Relaxed surfaces of GeTaW2 (P4/nmm)

Miller indices refer to the conventional cell with roughly a = 3.2 Å, c = 12.3 Å. A slab's termination, or an adsorbate's site, needn't be the most stable one. Unless it was free, the lattice is the bulk crystal's, which may come from another functional.

A (001) slab (2 Ge, 2 Ta and 4 W atoms), relaxed in RPBE:
8
Lattice="3.279 0 0 0 3.279 0 0 0 25.6689" pbc="T T F"
Ge 2.459 2.459 7.543
Ta 0.82 0.82 8.906
W 2.459 2.459 10.494
W 0.82 0.82 12.058
W 2.459 2.459 13.611
W 0.82 0.82 15.175
Ta 2.459 2.459 16.762
Ge 0.82 0.82 18.126

A (001) slab with H added as an adsorbate (8 Ge, 1 H, 8 Ta and 16 W atoms), relaxed in RPBE with the first 20 atoms held:
33
Lattice="6.5581 0 0 0 6.5581 0 0 0 25.6689" pbc="T T F"
Ge 2.459 2.459 6.293
Ge 5.738 2.459 6.293
Ge 2.459 5.738 6.293
Ge 5.738 5.738 6.293
Ta 0.82 0.82 7.656
Ta 4.099 0.82 7.656
Ta 0.82 4.099 7.656
Ta 4.099 4.099 7.656
W 2.459 2.459 9.244
W 5.738 2.459 9.244
W 2.459 5.738 9.244
W 5.738 5.738 9.244
W 0.82 0.82 10.808
W 4.099 0.82 10.808
W 0.82 4.099 10.808
W 4.099 4.099 10.808
W 2.459 2.459 12.361
W 5.738 2.459 12.361
W 2.459 5.738 12.361
W 5.738 5.738 12.361
W 0.82 0.82 13.918
W 4.099 0.82 13.924
W 0.82 4.099 13.924
W 4.099 4.099 13.933
Ta 2.459 2.459 15.511
Ta 5.739 2.459 15.511
Ta 2.459 5.739 15.511
Ta 5.739 5.739 15.511
Ge 4.098 0.82 16.859
Ge 0.82 4.098 16.859
Ge 0.82 0.82 16.967
Ge 4.099 4.099 17.007
H 0.822 0.822 18.523

A (001) slab with H added as an adsorbate (8 Ge, 1 H, 8 Ta and 16 W atoms), relaxed in RPBE with the first 20 atoms held:
33
Lattice="6.5581 0 0 0 6.5581 0 0 0 25.6689" pbc="T T F"
Ge 2.459 2.459 6.293
Ge 5.738 2.459 6.293
Ge 2.459 5.738 6.293
Ge 5.738 5.738 6.293
Ta 0.82 0.82 7.656
Ta 4.099 0.82 7.656
Ta 0.82 4.099 7.656
Ta 4.099 4.099 7.656
W 2.459 2.459 9.244
W 5.738 2.459 9.244
W 2.459 5.738 9.244
W 5.738 5.738 9.244
W 0.82 0.82 10.808
W 4.099 0.82 10.808
W 0.82 4.099 10.808
W 4.099 4.099 10.808
W 2.459 2.459 12.361
W 5.738 2.459 12.361
W 2.459 5.738 12.361
W 5.738 5.738 12.361
W 0.823 0.823 13.921
W 4.096 0.823 13.921
W 0.823 4.096 13.921
W 4.096 4.096 13.921
Ta 5.738 5.738 15.423
Ta 5.738 2.459 15.533
Ta 2.459 5.738 15.533
Ta 2.459 2.459 15.646
Ge 0.786 0.786 16.898
Ge 4.133 0.786 16.898
Ge 0.786 4.133 16.898
Ge 4.133 4.133 16.898
H 2.459 2.459 17.479
